Relaxed structures: SrGd2O4

In SrGd2O4, one Sr atom in 4 was replaced by K, Y or Pb. All runs used one cell of 28 atoms, in which the atoms and the lattice relaxed.

K substituting for Sr in SrGd2O4 (Fd-3m), 1 in 4, spin-polarized, relaxed in PBEsol:
{"group": "P-4m2", "cell": {"a": 6.97, "c": 9.871}, "sites": [["Gd", "4j", 0, 0.2506, 0.1248], ["Gd", "4k", 0.2487, 0.5, 0.3738], ["K", "1d", 0, 0, 0.5], ["O", "4j", 0, 0.218, 0.8911], ["O", "4j", 0, 0.2952, 0.3505], ["O", "4k", 0.219, 0.5, 0.1393], ["O", "4k", 0.2828, 0.5, 0.6083], ["Sr", "1b", 0.5, 0.5, 0], ["Sr", "2g", 0, 0.5, 0.7481]]}

Y substituting for Sr in SrGd2O4 (Fd-3m), 1 in 4, spin-polarized, relaxed in PBEsol:
{"group": "P-4m2", "cell": {"a": 6.923, "c": 9.812}, "sites": [["Gd", "4j", 0, 0.2487, 0.1254], ["Gd", "4k", 0.2511, 0.5, 0.377], ["O", "4j", 0, 0.2206, 0.893], ["O", "4j", 0, 0.259, 0.3724], ["O", "4k", 0.2177, 0.5, 0.1446], ["O", "4k", 0.2839, 0.5, 0.6104], ["Sr", "1b", 0.5, 0.5, 0], ["Sr", "2g", 0, 0.5, 0.7501], ["Y", "1d", 0, 0, 0.5]]}

Pb substituting for Sr in SrGd2O4 (Fd-3m), 1 in 4, spin-polarized, relaxed in PBEsol:
{"group": "P-4m2", "cell": {"a": 6.963, "c": 9.845}, "sites": [["Gd", "4j", 0, 0.2499, 0.1244], ["Gd", "4k", 0.2512, 0.5, 0.375], ["O", "4j", 0, 0.2183, 0.8913], ["O", "4j", 0, 0.2832, 0.3586], ["O", "4k", 0.2179, 0.5, 0.1412], ["O", "4k", 0.2832, 0.5, 0.609], ["Pb", "1d", 0, 0, 0.5], ["Sr", "1b", 0.5, 0.5, 0], ["Sr", "2g", 0, 0.5, 0.7481]]}
